Relaxed structures: I-43d Y2C3(110) on Cmcm BaPdS2(110)

3 cells of Y2C3(110) on 4 of BaPdS2(110), with [1-10] along [001]; the film is strained by +2.5% and −3.6% in the plane and +1.6% along its normal. The learned potential PET-MAD placed the film on the substrate, for up to three pairs of terminations. DFT then relaxed up to 6 Å on each side of the interface, with the rest of the substrate held and the rest of the film rigid, and the same atoms of each slab alone.

The interface (32 Ba, 72 C, 32 Pd, 64 S and 48 Y atoms), relaxed in r2SCAN+rVV10:
248
Lattice="-11.2096 0 0 -5.6048 -12.6375 0 0 0 48" pbc="T T F"
S -12.611 -8.285 6.907
S -7.006 -8.285 6.907
S -7.006 -1.966 6.907
S -1.401 -1.966 6.907
Ba -12.608 -11.507 7.117
Ba -7.004 -11.507 7.117
Ba -12.608 -5.189 7.117
Ba -7.003 -5.189 7.117
S -9.805 -6.367 7.938
S -4.2 -6.367 7.938
S -9.805 -0.048 7.938
S -4.2 -0.048 7.938
Pd -14.016 -8.13 8.788
Pd -11.199 -8.135 8.784
Pd -8.411 -8.13 8.788
Pd -5.594 -8.135 8.784
Pd -11.199 -1.816 8.784
Pd -8.411 -1.811 8.788
Pd -5.594 -1.816 8.784
Pd -2.806 -1.811 8.788
S -12.608 -9.842 9.656
S -7.004 -9.842 9.656
S -12.608 -3.523 9.656
S -7.004 -3.523 9.656
S -9.807 -8.05 10.736
S -4.202 -8.05 10.736
S -9.807 -1.732 10.736
S -4.202 -1.732 10.736
Ba -15.41 -11.254 10.839
Ba -9.806 -11.254 10.839
Ba -9.806 -4.935 10.839
Ba -4.201 -4.935 10.839
Ba -12.611 -8.516 12.544
Ba -7.006 -8.516 12.544
Ba -7.006 -2.197 12.544
Ba -1.401 -2.197 12.544
S -12.611 -11.693 12.634
S -7.006 -11.693 12.634
S -12.611 -5.374 12.634
S -7.006 -5.374 12.634
S -15.413 -9.957 13.737
S -9.808 -9.957 13.737
S -9.808 -3.638 13.737
S -4.204 -3.638 13.737
Pd -14.012 -11.688 14.543
Pd -11.21 -11.688 14.543
Pd -8.407 -11.688 14.543
Pd -5.605 -11.688 14.543
Pd -11.21 -5.369 14.543
Pd -8.407 -5.369 14.543
Pd -5.605 -5.369 14.543
Pd -2.802 -5.369 14.543
S -12.611 -7.099 15.35
S -7.006 -7.099 15.35
S -7.006 -0.781 15.35
S -1.401 -0.781 15.35
S -15.413 -11.682 16.453
S -9.808 -11.682 16.453
Ba -9.808 -8.54 16.543
Ba -4.204 -8.54 16.543
S -9.808 -5.364 16.453
S -4.204 -5.364 16.453
Ba -9.808 -2.222 16.543
Ba -4.204 -2.222 16.543
Ba -12.611 -12.15 18.264
Ba -7.006 -12.15 18.264
Ba -12.611 -5.832 18.264
Ba -7.006 -5.832 18.264
S -12.611 -9.008 18.354
S -7.006 -9.008 18.354
S -7.006 -2.689 18.354
S -1.401 -2.689 18.354
S -9.808 -7.272 19.457
S -4.204 -7.272 19.457
S -9.808 -0.954 19.457
S -4.204 -0.954 19.457
Pd -14.012 -9.003 20.264
Pd -11.21 -9.003 20.264
Pd -8.407 -9.003 20.264
Pd -5.605 -9.003 20.264
Pd -11.21 -2.684 20.264
Pd -8.407 -2.684 20.264
Pd -5.605 -2.684 20.264
Pd -2.802 -2.684 20.264
S -12.611 -10.734 21.07
S -7.006 -10.734 21.07
S -12.611 -4.415 21.07
S -7.006 -4.415 21.07
S -9.808 -8.998 22.173
S -4.204 -8.998 22.173
S -9.808 -2.679 22.173
S -4.204 -2.679 22.173
Ba -15.413 -12.175 22.263
Ba -9.808 -12.175 22.263
Ba -9.808 -5.856 22.263
Ba -4.204 -5.856 22.263
Ba -12.721 -9.535 23.738
Ba -7.084 -9.344 23.842
Ba -6.968 -2.945 23.854
Ba -1.452 -2.763 23.995
S -6.306 -6.471 24.322
S -12.323 -12.581 24.545
S -13.173 -6.841 24.645
S -7.735 -12.397 24.742
Pd -8.282 -5.58 25.141
S -10.283 -4.355 25.203
S -15.756 -10.761 25.412
S -10.041 -10.109 25.4
Pd -3.086 -4.993 25.376
S -4.33 -3.038 25.581
Pd -5.818 -12.564 26.289
Pd -12.166 -10.929 26.337
Pd -8.043 -10.803 26.526
Ba -10.585 -7.295 26.475
Pd -5.755 -4.549 26.549
Pd -14.456 -12.036 26.822
Ba -4.181 -7.861 26.753
Pd -12.084 -4.348 26.868
Ba -4.483 -0.481 26.908
S -12.024 -1.907 27.451
S -6.798 -6.19 27.73
Ba -9.039 -3.804 27.891
S -12.507 -9.258 27.95
S -2.602 -5.051 28.325
S -7.831 -0.877 28.271
S -8.484 -9.303 28.361
Y -10.55 -0.464 29.192
Y -5.084 -4.642 29.317
S -4.759 -10.33 29.505
S -10.446 -6.313 29.554
Y -13.296 -11.138 29.668
Y -1.876 -2.817 29.823
Y -10.628 -9.07 30.016
Y -7.739 -6.976 29.979
C -1.541 -0.341 30.229
Y -7.224 -10.589 30.29
C -7.282 -4.263 30.334
Y -12.943 -6.346 30.491
C -10.743 -2.469 30.698
Y -7.251 -1.782 30.659
C -5.39 -6.435 30.842
C -10.966 -11.255 30.876
C -2.597 -0.622 30.939
C -13.135 -9.015 30.959
C -8.279 -4.573 31.088
C -11.344 -12.422 31.3
C -14.104 -8.259 31.371
C -8.879 -8.399 31.639
C -3.398 -4.078 31.553
C -11.352 -3.228 31.571
C -8.979 -0.001 31.603
C -5.944 -7.233 31.685
Y -15.507 -10.136 32.26
Y -9.99 -5.862 32.311
Y -4.308 -1.738 32.299
C -6.738 -10.616 32.591
C -9.712 -8.535 32.676
C -12.388 -6.341 32.818
C -3.945 -4.233 32.754
Y -0.973 -0.487 32.809
C -9.588 -0.025 32.789
Y -9.371 -11.026 32.904
Y -6.577 -4.69 32.859
C -6.801 -2.205 32.94
Y -3.811 -6.729 32.966
Y -9.373 -2.523 32.953
Y -12.19 -8.804 33.104
Y -12.727 -12.299 33.401
Y -7.229 -8.12 33.445
Y -12.74 -3.889 33.412
C -6.377 -10.526 33.904
C -11.787 -6.262 34.054
C -6.122 -2.071 34.11
C -8.577 -4.622 34.293
C -2.951 -0.403 34.27
C -14.301 -10.153 34.446
C -14.2 -8.783 34.37
C -8.701 -5.976 34.44
C -3.048 -1.754 34.41
C -11.148 -10.749 34.544
C -11.162 -2.117 34.543
C -5.572 -6.25 34.569
Y -15.55 -12.228 35.209
Y -4.342 -3.79 35.219
Y -9.948 -7.99 35.288
C -10.2 -10.538 35.47
C -4.596 -6.325 35.47
C -10.2 -2.113 35.47
Y -4.956 -8.916 35.716
Y -10.561 -4.704 35.716
Y -4.956 -0.491 35.716
Y -7.757 -11.02 35.853
Y -13.362 -6.807 35.853
Y -7.757 -2.595 35.853
C -7.359 -8.449 36.196
C -12.964 -4.237 36.196
C -7.359 -0.024 36.196
Y -12.763 -10.071 36.364
Y -7.158 -5.859 36.364
Y -1.554 -1.646 36.364
C -8.348 -8.656 37.036
C -2.743 -4.443 37.036
C -8.348 -0.231 37.036
C -5.933 -12.299 37.129
C -11.537 -8.086 37.129
C -5.933 -3.874 37.129
C -5.793 -10.976 37.471
C -11.398 -6.764 37.471
C -5.793 -2.551 37.471
C -14.747 -8.486 37.698
C -9.143 -4.273 37.698
C -3.538 -0.061 37.698
Y -9.978 -10.193 38.013
Y -4.373 -5.98 38.013
Y -9.978 -1.768 38.013
C -12.454 -10.617 38.716
Y -6.495 -8.989 38.741
C -6.849 -6.405 38.716
Y -12.1 -4.776 38.741
C -1.244 -2.192 38.716
Y -6.495 -0.564 38.741
C -9.514 -12.564 38.983
Y -14.955 -11.013 38.98
C -3.909 -8.352 38.983
Y -9.351 -6.801 38.98
C -9.514 -4.139 38.983
Y -3.746 -2.588 38.98
Y -7.043 -12.309 39.311
Y -12.648 -8.096 39.311
Y -7.043 -3.884 39.311
C -11.833 -10.771 39.854
C -6.228 -6.559 39.854
C -11.832 -2.346 39.854
C -8.804 -9.063 39.969
C -3.199 -4.851 39.969
C -8.804 -0.639 39.969
C -8.3 -10.237 40.061
C -2.696 -6.024 40.061
C -8.3 -1.812 40.061
C -5.592 -10.877 40.664
C -11.197 -6.664 40.664
C -5.592 -2.452 40.664
Y -10.044 -11.717 41.028
Y -4.439 -7.504 41.028
Y -10.044 -3.292 41.028
C -5.114 -9.8 41.116
C -10.719 -5.588 41.116
C -5.114 -1.375 41.116

The strained slab of I-43d Y2C3(110) alone (72 C and 48 Y atoms), relaxed in r2SCAN+rVV10:
120
Lattice="-11.2096 0 0 -5.6048 -12.6375 0 0 0 25.6" pbc="T T F"
Y -10.226 -9.047 7.203
Y -4.621 -4.835 7.204
Y -10.226 -0.623 7.203
Y -12.741 -11.617 7.358
C -12.518 -9.223 7.449
Y -7.136 -7.404 7.358
C -6.913 -5.011 7.449
Y -1.532 -3.192 7.358
C -1.309 -0.798 7.449
Y -7.634 -11.188 7.554
Y -13.239 -6.976 7.554
Y -7.634 -2.763 7.554
C -13.659 -9.469 8.099
C -8.054 -5.256 8.099
C -2.45 -1.043 8.099
C -10.304 -11.281 8.159
C -4.698 -7.071 8.159
C -10.304 -2.857 8.159
C -14.361 -12.399 8.891
C -8.756 -8.187 8.891
C -3.152 -3.974 8.892
C -11.071 -11.95 9.019
C -5.466 -7.737 9.02
C -11.071 -3.525 9.019
Y -15.514 -10.132 9.454
Y -9.909 -5.919 9.454
Y -4.305 -1.707 9.454
C -6.801 -10.786 9.677
C -12.406 -6.574 9.677
C -6.801 -2.361 9.677
C -9.606 -8.57 9.858
C -4.001 -4.357 9.858
C -9.606 -0.145 9.858
Y -12.168 -9.044 10.116
Y -6.563 -4.832 10.117
Y -0.958 -0.619 10.116
Y -9.225 -11.009 10.379
Y -3.62 -6.797 10.379
Y -9.225 -2.584 10.379
Y -12.709 -12.447 10.682
Y -7.104 -8.234 10.682
Y -12.709 -4.022 10.682
C -6.543 -10.692 11.023
C -12.148 -6.479 11.023
C -6.543 -2.267 11.023
C -14.195 -8.991 11.478
C -8.59 -4.778 11.479
C -2.985 -0.566 11.479
C -14.389 -10.319 11.736
C -8.784 -6.107 11.736
C -3.179 -1.894 11.736
C -11.162 -10.581 11.824
C -5.557 -6.368 11.824
C -11.162 -2.156 11.824
Y -15.53 -12.344 12.489
Y -9.926 -8.132 12.489
Y -4.321 -3.919 12.489
C -10.173 -10.646 12.731
C -4.568 -6.433 12.731
C -10.173 -2.221 12.731
Y -4.929 -9.024 12.976
Y -10.534 -4.811 12.976
Y -4.929 -0.599 12.976
Y -7.73 -11.127 13.114
Y -13.335 -6.915 13.114
Y -7.73 -2.703 13.114
C -7.332 -8.557 13.457
C -12.937 -4.344 13.457
C -7.332 -0.132 13.457
Y -12.736 -10.179 13.625
Y -7.131 -5.966 13.625
Y -1.526 -1.754 13.625
C -8.32 -8.763 14.297
C -2.716 -4.551 14.297
C -8.32 -0.338 14.297
C -5.906 -12.407 14.39
C -11.51 -8.194 14.39
C -5.905 -3.982 14.39
C -5.766 -11.084 14.732
C -11.371 -6.872 14.732
C -5.766 -2.659 14.732
C -14.72 -8.594 14.959
C -9.115 -4.381 14.959
C -3.511 -0.169 14.959
Y -9.951 -10.3 15.274
Y -4.346 -6.088 15.274
Y -9.951 -1.875 15.274
C -12.427 -10.725 15.977
Y -6.468 -9.096 16.002
C -6.822 -6.512 15.977
Y -12.072 -4.884 16.002
C -1.217 -2.3 15.977
Y -6.468 -0.671 16.002
Y -14.928 -11.121 16.241
C -3.882 -8.459 16.244
Y -9.323 -6.908 16.241
C -9.486 -4.247 16.244
Y -3.719 -2.696 16.241
C -3.882 -0.034 16.244
Y -7.016 -12.416 16.572
Y -12.621 -8.204 16.572
Y -7.016 -3.991 16.572
C -11.805 -10.879 17.115
C -6.2 -6.666 17.115
C -11.805 -2.454 17.115
C -8.776 -9.171 17.23
C -3.172 -4.959 17.23
C -8.776 -0.746 17.23
C -8.273 -10.344 17.322
C -13.878 -6.132 17.322
C -8.273 -1.919 17.322
C -5.565 -10.984 17.925
C -11.17 -6.772 17.925
C -5.565 -2.559 17.925
Y -10.017 -11.824 18.288
Y -4.412 -7.612 18.288
Y -10.017 -3.4 18.288
C -5.087 -9.908 18.377
C -10.691 -5.695 18.377
C -5.087 -1.483 18.377

The interface (32 Ba, 72 C, 32 Pd, 64 S and 48 Y atoms), relaxed in r2SCAN+rVV10:
248
Lattice="-11.2096 0 0 -5.6048 -12.6375 0 0 0 48" pbc="T T F"
S -12.611 -8.285 7.137
S -7.006 -8.285 7.137
S -7.006 -1.966 7.137
S -1.401 -1.966 7.137
Ba -12.608 -11.507 7.347
Ba -7.004 -11.507 7.347
Ba -12.608 -5.189 7.347
Ba -7.003 -5.189 7.347
S -9.805 -6.367 8.168
S -4.2 -6.367 8.168
S -9.805 -0.048 8.168
S -4.2 -0.048 8.168
Pd -14.016 -8.13 9.018
Pd -11.199 -8.135 9.013
Pd -8.411 -8.13 9.018
Pd -5.594 -8.135 9.013
Pd -11.199 -1.816 9.013
Pd -8.411 -1.811 9.018
Pd -5.594 -1.816 9.013
Pd -2.806 -1.811 9.018
S -12.608 -9.842 9.886
S -7.004 -9.842 9.886
S -12.608 -3.523 9.886
S -7.004 -3.523 9.886
S -9.807 -8.05 10.965
S -4.202 -8.05 10.965
S -9.807 -1.732 10.965
S -4.202 -1.732 10.965
Ba -15.41 -11.254 11.069
Ba -9.806 -11.254 11.069
Ba -9.806 -4.935 11.069
Ba -4.201 -4.935 11.069
Ba -12.611 -8.516 12.774
Ba -7.006 -8.516 12.774
Ba -7.006 -2.197 12.774
Ba -1.401 -2.197 12.774
S -12.611 -11.693 12.864
S -7.006 -11.693 12.864
S -12.611 -5.374 12.864
S -7.006 -5.374 12.864
S -15.413 -9.957 13.967
S -9.808 -9.957 13.967
S -9.808 -3.638 13.967
S -4.204 -3.638 13.967
Pd -14.012 -11.688 14.773
Pd -11.21 -11.688 14.773
Pd -8.407 -11.688 14.773
Pd -5.605 -11.688 14.773
Pd -11.21 -5.369 14.773
Pd -8.407 -5.369 14.773
Pd -5.605 -5.369 14.773
Pd -2.802 -5.369 14.773
S -12.611 -7.099 15.58
S -7.006 -7.099 15.58
S -7.006 -0.781 15.58
S -1.401 -0.781 15.58
S -15.413 -11.682 16.682
S -9.808 -11.682 16.682
S -9.808 -5.364 16.682
S -4.204 -5.364 16.682
Ba -9.808 -8.54 16.773
Ba -4.204 -8.54 16.773
Ba -9.808 -2.222 16.773
Ba -4.204 -2.222 16.773
Ba -12.611 -12.15 18.494
Ba -7.006 -12.15 18.494
Ba -12.611 -5.832 18.494
Ba -7.006 -5.832 18.494
S -12.611 -9.008 18.584
S -7.006 -9.008 18.584
S -7.006 -2.689 18.584
S -1.401 -2.689 18.584
S -9.808 -7.272 19.687
S -4.204 -7.272 19.687
S -9.808 -0.954 19.687
S -4.204 -0.954 19.687
Pd -14.012 -9.003 20.493
Pd -11.21 -9.003 20.493
Pd -8.407 -9.003 20.493
Pd -5.605 -9.003 20.493
Pd -11.21 -2.684 20.493
Pd -8.407 -2.684 20.493
Pd -5.605 -2.684 20.493
Pd -2.802 -2.684 20.493
S -12.611 -10.734 21.3
S -7.006 -10.734 21.3
S -12.611 -4.415 21.3
S -7.006 -4.415 21.3
S -9.808 -8.998 22.403
S -4.204 -8.998 22.403
S -9.808 -2.679 22.403
S -4.204 -2.679 22.403
Ba -15.413 -12.175 22.493
Ba -9.808 -12.175 22.493
Ba -9.808 -5.856 22.493
Ba -4.204 -5.856 22.493
Ba -6.914 -9.361 24.13
Ba -12.575 -9.495 24.168
S -7.124 -6.311 24.172
Ba -7.066 -3.179 24.167
Ba -1.508 -3.159 24.16
S -12.422 -6.382 24.344
S -6.843 -0.114 24.256
S -7.031 -12.575 24.436
S -9.691 -10.43 25.252
S -15.284 -11.242 25.406
S -10.006 -4.338 25.375
S -4.281 -4.697 25.579
Pd -8.226 -5.838 26.182
Pd -8.597 -12.223 26.273
Pd -11.38 -12.111 26.27
Pd -2.834 -6.389 26.264
Pd -8.391 -0.384 26.284
Pd -5.616 -6.514 26.446
Pd -11.193 -6.068 26.391
Pd -0.101 -0.038 26.395
S -6.489 -8.555 27.166
S -1.784 -1.442 27.155
S -12.563 -7.883 27.429
S -7.628 -2.346 27.495
Ba -4.522 -2.405 27.615
Ba -9.413 -8.858 27.79
Ba -15.142 -9.922 27.924
S -9.545 -5.841 28.137
Ba -10.68 -3.046 28.098
S -10.103 -11.935 28.314
S -10.404 -0.09 28.679
Y -13.638 -5.719 28.948
Y -7.17 -0.069 28.864
S -5.05 -4.975 29.04
Y -5.75 -7.458 29.414
Y -7.601 -4.255 29.381
Y -1.881 -0.081 29.663
C -2.379 -3.489 29.848
Y -12.567 -8.523 30.059
C -13.471 -10.647 30.198
C -2.91 -2.44 30.334
C -7.756 -6.452 30.375
C -5.931 -9.659 30.65
C -14.115 -11.665 30.681
C -8.289 -7.557 30.737
C -3.349 -7.438 30.71
C -11.744 -5.972 30.778
C -6.155 -1.232 30.832
C -5.8 -2.454 30.938
C -5.753 -10.876 30.995
C -9.202 -3.252 31.021
C -11.025 -7.002 31.128
C -8.995 -11.547 31.203
C -4.289 -7.172 31.631
Y -10.127 -0.428 31.616
Y -4.674 -4.563 31.697
Y -9.905 -8.976 31.894
C -1.281 -0.903 31.864
Y -14.985 -9.709 32.134
Y -12.348 -3.535 32.083
C -9.784 -3.006 32.157
C -9.656 -11.457 32.307
Y -9.395 -5.571 32.315
Y -3.803 -1.289 32.329
Y -12.279 -11.807 32.365
Y -6.572 -7.698 32.526
C -12.525 -9.177 32.693
Y -13.021 -6.713 32.847
Y -7.388 -2.429 32.864
Y -7.235 -11.018 32.982
C -6.768 -4.694 33.077
C -1.089 -0.888 33.195
C -3.231 -3.363 33.492
C -11.651 -9.581 33.625
C -3.03 -4.701 33.603
C -14.353 -11.75 33.681
C -8.717 -7.557 33.691
C -5.987 -5.559 33.682
C -8.71 -0.471 33.745
C -8.504 -8.917 33.777
C -11.241 -5.043 33.923
C -5.406 -9.303 34.026
C -5.608 -0.799 33.996
Y -10.063 -11.021 34.715
Y -4.412 -6.905 34.743
Y -10.084 -2.636 34.653
C -10.383 -5.136 34.953
C -4.77 -0.946 35.022
Y -16.242 -11.914 35.156
C -4.843 -9.415 35.234
Y -10.637 -7.702 35.156
Y -5.033 -3.489 35.156
Y -13.438 -9.805 35.294
Y -7.834 -5.593 35.294
Y -2.229 -1.38 35.294
C -7.483 -11.416 35.576
C -13.088 -7.204 35.576
C -7.483 -2.991 35.576
Y -7.211 -8.849 35.795
Y -12.816 -4.637 35.795
Y -7.211 -0.424 35.795
C -8.421 -11.606 36.483
C -14.026 -7.393 36.483
C -8.421 -3.181 36.483
C -11.545 -11.083 36.608
C -5.94 -6.87 36.608
C -11.545 -2.658 36.608
C -11.468 -9.729 36.801
C -5.864 -5.517 36.801
C -11.468 -1.304 36.801
C -14.601 -11.443 36.959
C -8.996 -7.231 36.959
C -3.391 -3.018 36.959
Y -4.448 -8.964 37.561
Y -10.053 -4.752 37.561
Y -4.448 -0.539 37.561
Y -6.609 -11.959 38.146
Y -12.213 -7.746 38.146
Y -6.609 -3.534 38.146
C -15.165 -11.423 38.172
Y -9.443 -9.732 38.163
C -9.561 -7.21 38.172
Y -3.838 -5.52 38.163
C -3.956 -2.998 38.172
Y -9.443 -1.307 38.163
C -7.085 -9.377 38.601
C -12.69 -5.165 38.601
C -7.085 -0.952 38.601
Y -12.754 -11.03 38.708
Y -7.15 -6.818 38.708
Y -1.545 -2.605 38.708
C -6.053 -9.701 39.415
C -11.658 -5.488 39.415
C -6.053 -1.276 39.415
C -13.974 -9.046 39.498
C -8.369 -4.833 39.498
C -2.764 -0.621 39.498
C -8.748 -12.026 39.625
C -14.353 -7.814 39.625
C -8.748 -3.601 39.625
C -11.085 -8.948 40.013
C -5.48 -4.736 40.013
C -11.085 -0.523 40.013
Y -15.569 -10.887 40.372
Y -9.964 -6.674 40.372
Y -4.359 -2.462 40.372
C -10.065 -9.298 40.701
C -4.46 -5.086 40.701
C -10.064 -0.873 40.701
Y -7.886 -10.181 40.874
Y -13.491 -5.968 40.874
Y -7.886 -1.756 40.874

The strained slab of I-43d Y2C3(110) alone (72 C and 48 Y atoms), relaxed in r2SCAN+rVV10:
120
Lattice="-11.2096 0 0 -5.6048 -12.6375 0 0 0 25.6" pbc="T T F"
Y -6.89 -0.012 6.947
Y -2.339 -5.147 7.076
Y -5.304 -7.722 7.404
Y -7.387 -3.608 7.446
C -2.505 -2.267 7.736
Y -7.382 -12.626 7.782
C -13.657 -10.617 7.784
Y -12.867 -8.391 7.815
C -7.334 -6.106 8.024
C -7.982 -7.183 8.304
C -11.731 -5.931 8.35
C -3.044 -3.286 8.309
C -14.104 -11.687 8.391
C -3.381 -6.584 8.43
C -6.197 -1.612 8.406
C -5.965 -9.822 8.461
C -5.67 -11.06 8.743
C -10.968 -6.927 8.718
C -9.13 -3.149 8.935
C -5.703 -2.782 8.853
C -9.169 -11.627 8.989
Y -9.788 -8.847 9.43
C -3.97 -7.451 9.362
Y -4.61 -4.752 9.534
Y -10.017 -0.487 9.511
Y -15.068 -9.829 9.94
Y -3.964 -1.413 9.894
C -1.286 -0.823 9.893
C -12.361 -9.164 10
Y -9.35 -5.489 10.026
Y -12.319 -3.338 10.002
Y -12.248 -11.726 10.102
C -9.784 -2.978 10.056
C -9.684 -11.441 10.175
Y -6.618 -7.729 10.311
Y -12.908 -6.705 10.599
Y -7.332 -2.442 10.703
Y -7.241 -11.048 10.764
C -6.927 -4.81 10.866
C -11.801 -9.235 11.219
C -0.792 -0.805 11.167
C -8.718 -7.517 11.429
C -6.015 -5.563 11.432
C -3.126 -3.37 11.408
C -14.251 -11.731 11.511
C -3.102 -4.725 11.519
C -8.667 -8.882 11.592
C -8.725 -0.456 11.601
C -11.237 -5.006 11.682
C -5.599 -0.852 11.749
C -5.471 -9.268 11.801
Y -10.09 -2.539 12.449
Y -10.061 -10.926 12.479
Y -4.404 -6.866 12.502
C -10.388 -5.096 12.707
C -4.799 -0.88 12.812
Y -16.256 -11.883 12.928
Y -10.651 -7.67 12.928
Y -5.046 -3.458 12.928
C -4.826 -9.374 12.977
Y -13.452 -9.774 13.066
Y -7.847 -5.561 13.066
Y -2.242 -1.349 13.066
C -7.497 -11.384 13.348
C -13.101 -7.172 13.348
C -7.497 -2.959 13.348
Y -7.225 -8.818 13.567
Y -12.83 -4.605 13.567
Y -7.225 -0.393 13.567
C -8.435 -11.574 14.255
C -14.04 -7.362 14.255
C -8.435 -3.149 14.255
C -11.559 -11.051 14.379
C -5.954 -6.839 14.379
C -11.559 -2.626 14.379
C -11.482 -9.698 14.573
C -5.877 -5.485 14.573
C -11.482 -1.273 14.573
C -14.614 -11.412 14.731
C -9.01 -7.199 14.731
C -3.405 -2.987 14.731
Y -4.462 -8.933 15.333
Y -10.066 -4.72 15.333
Y -4.462 -0.508 15.333
Y -6.622 -11.927 15.917
C -15.179 -11.391 15.944
Y -9.456 -9.701 15.934
Y -12.227 -7.715 15.917
C -9.574 -7.179 15.944
Y -3.852 -5.488 15.934
Y -6.622 -3.502 15.917
C -3.97 -2.966 15.944
Y -9.456 -1.276 15.934
C -7.099 -9.346 16.373
C -12.704 -5.133 16.373
C -7.099 -0.921 16.373
Y -12.768 -10.998 16.48
Y -7.163 -6.786 16.48
Y -1.558 -2.574 16.48
C -6.066 -9.669 17.186
C -11.671 -5.457 17.186
C -6.066 -1.244 17.186
C -13.988 -9.014 17.27
C -8.383 -4.802 17.27
C -2.778 -0.589 17.27
C -8.762 -11.995 17.396
C -14.367 -7.782 17.396
C -8.762 -3.57 17.396
C -11.099 -8.917 17.785
C -5.494 -4.704 17.785
C -11.099 -0.492 17.785
Y -15.582 -10.855 18.143
Y -9.977 -6.643 18.143
Y -4.373 -2.43 18.143
C -10.078 -9.267 18.473
C -4.473 -5.054 18.473
C -10.078 -0.842 18.473
Y -7.9 -10.149 18.646
Y -13.504 -5.937 18.646
Y -7.9 -1.724 18.646
